Relaxed structures from a DFT study of TaF5 adsorbed on bare Ir(111)

They can include metastable forms and reference structures, such as a clean host or a free molecule. Learned potentials proposed many of the starting structures, and made any amorphous part.

A slab (F5Ir64Ta), relaxed in r2SCAN+rVV10 with the first 32 atoms held:
70
Lattice="10.8437 0 0 -5.4218 9.3909 0 0 0 28" pbc="T T F"
Ir 0 1.565 5
Ir 2.711 1.565 5
Ir 5.422 1.565 5
Ir 8.133 1.565 5
Ir -1.355 3.913 5
Ir 1.355 3.913 5
Ir 4.066 3.913 5
Ir 6.777 3.913 5
Ir -2.711 6.261 5
Ir 0 6.261 5
Ir 2.711 6.261 5
Ir 5.422 6.261 5
Ir -4.066 8.608 5
Ir -1.355 8.608 5
Ir 1.355 8.608 5
Ir 4.066 8.608 5
Ir 1.355 0.783 7.213
Ir 4.066 0.783 7.213
Ir 6.777 0.783 7.213
Ir 9.488 0.783 7.213
Ir 0 3.13 7.213
Ir 2.711 3.13 7.213
Ir 5.422 3.13 7.213
Ir 8.133 3.13 7.213
Ir -1.355 5.478 7.213
Ir 1.355 5.478 7.213
Ir 4.066 5.478 7.213
Ir 6.777 5.478 7.213
Ir -2.711 7.826 7.213
Ir 0 7.826 7.213
Ir 2.711 7.826 7.213
Ir 5.422 7.826 7.213
Ir -1.348 2.342 9.392
Ir 1.361 2.34 9.391
Ir 4.068 2.338 9.391
Ir 6.782 2.347 9.383
Ir -2.709 4.71 9.417
Ir 0.003 4.691 9.39
Ir 2.717 4.691 9.389
Ir 5.428 4.71 9.417
Ir -4.06 7.048 9.42
Ir -1.357 7.039 9.403
Ir 1.361 7.039 9.385
Ir 4.08 7.038 9.404
Ir -5.419 9.386 9.382
Ir -2.704 9.385 9.38
Ir 0.001 9.385 9.387
Ir 2.722 9.386 9.389
Ir 0.009 1.559 11.562
Ir 2.712 1.559 11.563
Ir 5.427 1.56 11.561
Ir 8.133 1.561 11.561
Ir -1.341 3.893 11.562
Ir 1.361 3.907 11.563
Ir 4.062 3.894 11.56
Ir 6.783 3.88 11.556
Ir -2.679 6.241 11.595
Ir 5.403 6.24 11.595
Ir 0.024 6.254 11.556
Ir 2.697 6.251 11.556
Ir -4.063 8.623 11.632
Ir -1.337 8.622 11.553
Ir 1.359 8.605 11.559
Ir 4.056 8.625 11.555
F -2.739 6.437 13.78
F 5.47 6.454 13.778
Ta -4.048 7.889 14.254
F -2.649 9.034 14.679
F 5.419 9.056 14.693
F -4.056 7.078 15.932

A slab (F5Ir64Ta), relaxed in r2SCAN+rVV10 with the first 32 atoms held:
70
Lattice="10.8437 0 0 -5.4218 9.3909 0 0 0 28" pbc="T T F"
Ir 0 1.565 5
Ir 2.711 1.565 5
Ir 5.422 1.565 5
Ir 8.133 1.565 5
Ir -1.355 3.913 5
Ir 1.355 3.913 5
Ir 4.066 3.913 5
Ir 6.777 3.913 5
Ir -2.711 6.261 5
Ir 0 6.261 5
Ir 2.711 6.261 5
Ir 5.422 6.261 5
Ir -4.066 8.608 5
Ir -1.355 8.608 5
Ir 1.355 8.608 5
Ir 4.066 8.608 5
Ir 1.355 0.783 7.213
Ir 4.066 0.783 7.213
Ir 6.777 0.783 7.213
Ir 9.488 0.783 7.213
Ir 0 3.13 7.213
Ir 2.711 3.13 7.213
Ir 5.422 3.13 7.213
Ir 8.133 3.13 7.213
Ir -1.355 5.478 7.213
Ir 1.355 5.478 7.213
Ir 4.066 5.478 7.213
Ir 6.777 5.478 7.213
Ir -2.711 7.826 7.213
Ir 0 7.826 7.213
Ir 2.711 7.826 7.213
Ir 5.422 7.826 7.213
Ir 5.428 0.005 9.42
Ir 1.367 2.342 9.389
Ir 4.07 2.343 9.382
Ir 6.785 2.342 9.38
Ir 9.49 2.342 9.388
Ir 0.005 4.694 9.383
Ir 2.719 4.69 9.392
Ir 5.427 4.688 9.391
Ir 8.134 4.686 9.391
Ir -4.06 7.038 9.389
Ir 4.07 7.039 9.39
Ir -1.349 7.058 9.417
Ir 1.358 7.058 9.417
Ir -5.416 9.387 9.385
Ir -2.698 9.385 9.404
Ir 2.71 9.386 9.403
Ir 0.004 1.562 11.56
Ir 2.7 1.582 11.555
Ir 5.425 1.579 11.632
Ir 8.151 1.579 11.553
Ir -1.35 3.908 11.561
Ir 1.356 3.909 11.561
Ir 4.076 3.907 11.562
Ir 6.778 3.906 11.563
Ir -2.715 6.242 11.559
Ir 0.006 6.227 11.556
Ir 2.726 6.24 11.561
Ir 5.428 6.255 11.562
Ir -4.08 8.599 11.556
Ir -1.374 8.587 11.595
Ir 1.387 8.589 11.595
Ir 4.09 8.602 11.556
F -1.309 8.798 13.778
F 1.325 8.788 13.78
Ta 5.434 0.845 14.254
F 4.052 2.006 14.689
F 6.828 1.996 14.681
F 5.431 0.035 15.932

A slab (F5Ir64Ta), relaxed in r2SCAN+rVV10 with the first 32 atoms held:
70
Lattice="10.8437 0 0 -5.4218 9.3909 0 0 0 28" pbc="T T F"
Ir 0 1.565 5
Ir 2.711 1.565 5
Ir 5.422 1.565 5
Ir 8.133 1.565 5
Ir -1.355 3.913 5
Ir 1.355 3.913 5
Ir 4.066 3.913 5
Ir 6.777 3.913 5
Ir -2.711 6.261 5
Ir 0 6.261 5
Ir 2.711 6.261 5
Ir 5.422 6.261 5
Ir -4.066 8.608 5
Ir -1.355 8.608 5
Ir 1.355 8.608 5
Ir 4.066 8.608 5
Ir 1.355 0.783 7.213
Ir 4.066 0.783 7.213
Ir 6.777 0.783 7.213
Ir 9.488 0.783 7.213
Ir 0 3.13 7.213
Ir 2.711 3.13 7.213
Ir 5.422 3.13 7.213
Ir 8.133 3.13 7.213
Ir -1.355 5.478 7.213
Ir 1.355 5.478 7.213
Ir 4.066 5.478 7.213
Ir 6.777 5.478 7.213
Ir -2.711 7.826 7.213
Ir 0 7.826 7.213
Ir 2.711 7.826 7.213
Ir 5.422 7.826 7.213
Ir 8.138 -0.001 9.383
Ir 1.359 2.344 9.391
Ir 4.073 2.343 9.389
Ir -1.353 2.362 9.418
Ir 6.784 2.362 9.418
Ir -2.704 4.7 9.42
Ir -0.001 4.691 9.403
Ir 2.717 4.691 9.385
Ir 5.435 4.69 9.404
Ir -4.063 7.038 9.381
Ir -1.348 7.037 9.38
Ir 1.357 7.037 9.387
Ir 4.078 7.038 9.389
Ir -5.414 9.385 9.392
Ir -2.706 9.383 9.391
Ir 0.002 9.382 9.391
Ir 0.015 1.545 11.562
Ir 5.418 1.546 11.56
Ir 8.139 1.532 11.556
Ir 2.717 1.559 11.563
Ir -1.324 3.893 11.595
Ir 1.38 3.906 11.556
Ir 4.053 3.904 11.556
Ir 6.759 3.892 11.595
Ir -2.707 6.275 11.632
Ir 0.019 6.274 11.553
Ir 2.715 6.257 11.559
Ir 5.411 6.277 11.554
Ir -4.057 8.602 11.562
Ir -1.354 8.602 11.563
Ir 1.361 8.603 11.561
Ir 4.067 8.604 11.561
F -1.383 4.096 13.778
F 6.825 4.112 13.779
Ta -2.692 5.547 14.255
F -1.289 6.689 14.678
F 6.777 6.714 14.699
F -2.696 4.735 15.932

A slab (F5Ir64Ta), relaxed in r2SCAN+rVV10 with the first 32 atoms held:
70
Lattice="10.8437 0 0 -5.4218 9.3909 0 0 0 28" pbc="T T F"
Ir 0 1.565 5
Ir 2.711 1.565 5
Ir 5.422 1.565 5
Ir 8.133 1.565 5
Ir -1.355 3.913 5
Ir 1.355 3.913 5
Ir 4.066 3.913 5
Ir 6.777 3.913 5
Ir -2.711 6.261 5
Ir 0 6.261 5
Ir 2.711 6.261 5
Ir 5.422 6.261 5
Ir -4.066 8.608 5
Ir -1.355 8.608 5
Ir 1.355 8.608 5
Ir 4.066 8.608 5
Ir 1.355 0.783 7.213
Ir 4.066 0.783 7.213
Ir 6.777 0.783 7.213
Ir 9.488 0.783 7.213
Ir 0 3.13 7.213
Ir 2.711 3.13 7.213
Ir 5.422 3.13 7.213
Ir 8.133 3.13 7.213
Ir -1.355 5.478 7.213
Ir 1.355 5.478 7.213
Ir 4.066 5.478 7.213
Ir 6.777 5.478 7.213
Ir -2.711 7.826 7.213
Ir 0 7.826 7.213
Ir 2.711 7.826 7.213
Ir 5.422 7.826 7.213
Ir 4.071 2.344 9.39
Ir 6.783 2.345 9.381
Ir -1.347 2.351 9.388
Ir 1.36 2.35 9.393
Ir -2.704 4.699 9.403
Ir 0.003 4.694 9.38
Ir 2.713 4.694 9.389
Ir 5.427 4.694 9.39
Ir -4.047 7.034 9.416
Ir -1.347 7.038 9.423
Ir 1.359 7.041 9.38
Ir 4.067 7.038 9.392
Ir -5.414 9.386 9.385
Ir -2.693 9.378 9.416
Ir 0.001 9.383 9.403
Ir 2.712 9.382 9.388
Ir 0.001 1.562 11.56
Ir 2.709 1.581 11.561
Ir 5.431 1.579 11.555
Ir 8.137 1.563 11.56
Ir -1.342 3.888 11.555
Ir 1.359 3.916 11.563
Ir 4.071 3.911 11.562
Ir 6.769 3.898 11.555
Ir -2.731 6.246 11.593
Ir 0.018 6.25 11.633
Ir 2.71 6.256 11.562
Ir 5.407 6.254 11.561
Ir -4.09 8.622 11.559
Ir -1.353 8.633 11.593
Ir 1.384 8.609 11.555
Ir 4.069 8.609 11.56
F -2.546 6.21 13.786
F -1.225 8.488 13.786
Ta -0.64 6.626 14.257
F -0.338 4.843 14.681
F 1.059 7.244 14.684
F -1.327 7.026 15.943

A slab (F5Ir64Ta), relaxed in rev-vdW-DF2 with the first 32 atoms held:
70
Lattice="10.9141 0 0 -5.4571 9.4519 0 0 0 28.182" pbc="T T F"
Ir 0 1.575 5.033
Ir 2.729 1.575 5.033
Ir 5.457 1.575 5.033
Ir 8.186 1.575 5.033
Ir -1.364 3.938 5.033
Ir 1.364 3.938 5.033
Ir 4.092 3.938 5.033
Ir 6.821 3.938 5.033
Ir -2.729 6.302 5.033
Ir 0 6.302 5.033
Ir 2.729 6.302 5.033
Ir 5.457 6.302 5.033
Ir -4.092 8.664 5.033
Ir -1.364 8.664 5.033
Ir 1.364 8.664 5.033
Ir 4.092 8.664 5.033
Ir 1.364 0.788 7.26
Ir 4.092 0.788 7.26
Ir 6.821 0.788 7.26
Ir 9.55 0.788 7.26
Ir 0 3.15 7.26
Ir 2.729 3.15 7.26
Ir 5.457 3.15 7.26
Ir 8.186 3.15 7.26
Ir -1.364 5.514 7.26
Ir 1.364 5.514 7.26
Ir 4.092 5.514 7.26
Ir 6.821 5.514 7.26
Ir -2.729 7.877 7.26
Ir 0 7.877 7.26
Ir 2.729 7.877 7.26
Ir 5.457 7.877 7.26
Ir 4.098 2.358 9.45
Ir 2.733 4.723 9.445
Ir -4.09 7.085 9.444
Ir -1.358 7.084 9.443
Ir 1.366 7.084 9.448
Ir 4.103 7.085 9.449
Ir 2.733 9.45 9.444
Ir -1.363 2.377 9.476
Ir 1.367 2.359 9.451
Ir 6.827 2.376 9.476
Ir -2.723 4.731 9.479
Ir -0.001 4.722 9.462
Ir 5.469 4.721 9.462
Ir -5.45 9.447 9.452
Ir -2.724 9.445 9.452
Ir 0.001 9.443 9.451
Ir 8.191 1.545 11.632
Ir 0.014 1.556 11.637
Ir 2.734 1.57 11.638
Ir 5.452 1.557 11.635
Ir 1.386 3.932 11.631
Ir 4.08 3.93 11.631
Ir 0.016 6.314 11.628
Ir 2.732 6.298 11.635
Ir 5.447 6.316 11.63
Ir -4.085 8.658 11.637
Ir -1.365 8.658 11.638
Ir 1.368 8.66 11.636
Ir 4.093 8.66 11.636
Ir -1.335 3.92 11.666
Ir 6.803 3.919 11.665
Ir -2.726 6.312 11.706
F -1.392 4.127 13.912
F 6.865 4.137 13.911
Ta -2.716 5.56 14.389
F -1.322 6.747 14.772
F 6.814 6.755 14.783
F -2.718 4.801 16.102

A slab (F5Ir64Ta), relaxed in vdW-DF2 with the first 32 atoms held:
70
Lattice="11.2731 0 0 -5.6365 9.7628 0 0 0 29.1088" pbc="T T F"
Ir 0 1.627 5.198
Ir 2.818 1.627 5.198
Ir 5.637 1.627 5.198
Ir 8.455 1.627 5.198
Ir -1.409 4.068 5.198
Ir 1.409 4.068 5.198
Ir 4.227 4.068 5.198
Ir 7.045 4.068 5.198
Ir -2.818 6.509 5.198
Ir 0 6.509 5.198
Ir 2.818 6.509 5.198
Ir 5.637 6.509 5.198
Ir -4.227 8.949 5.198
Ir -1.409 8.949 5.198
Ir 1.409 8.949 5.198
Ir 4.227 8.949 5.198
Ir 1.409 0.814 7.499
Ir 4.227 0.814 7.499
Ir 7.045 0.814 7.499
Ir 9.864 0.814 7.499
Ir 0 3.254 7.499
Ir 2.818 3.254 7.499
Ir 5.637 3.254 7.499
Ir 8.455 3.254 7.499
Ir -1.409 5.695 7.499
Ir 1.409 5.695 7.499
Ir 4.227 5.695 7.499
Ir 7.045 5.695 7.499
Ir -2.818 8.136 7.499
Ir 0 8.136 7.499
Ir 2.818 8.136 7.499
Ir 5.637 8.136 7.499
Ir 8.455 -0.001 9.757
Ir -1.41 2.445 9.765
Ir 1.41 2.439 9.759
Ir 4.229 2.439 9.758
Ir 7.048 2.446 9.766
Ir -2.816 4.887 9.764
Ir 0.001 4.881 9.756
Ir 2.82 4.881 9.757
Ir 5.64 4.882 9.759
Ir -4.225 7.32 9.758
Ir -1.408 7.32 9.755
Ir 1.407 7.321 9.76
Ir 4.231 7.322 9.76
Ir -5.634 9.759 9.761
Ir -2.817 9.759 9.76
Ir -0.002 9.757 9.762
Ir 0.003 1.623 12.022
Ir 2.821 1.627 12.021
Ir 5.637 1.621 12.022
Ir 8.457 1.621 12.021
Ir -1.4 4.062 12.018
Ir 1.414 4.066 12.018
Ir 4.226 4.064 12.019
Ir 7.043 4.06 12.021
Ir 0.004 6.508 12.014
Ir 2.819 6.506 12.021
Ir 5.632 6.511 12.014
Ir -4.223 8.947 12.019
Ir -1.41 8.946 12.021
Ir 1.412 8.947 12.021
Ir 4.227 8.948 12.021
Ir -2.817 6.503 12.066
F 7.23 4.651 14.974
F -1.4 5.041 15.066
F 6.81 7.298 15.143
F -1.794 7.708 15.195
Ta -2.926 6.171 15.38
F -2.958 6.066 17.255
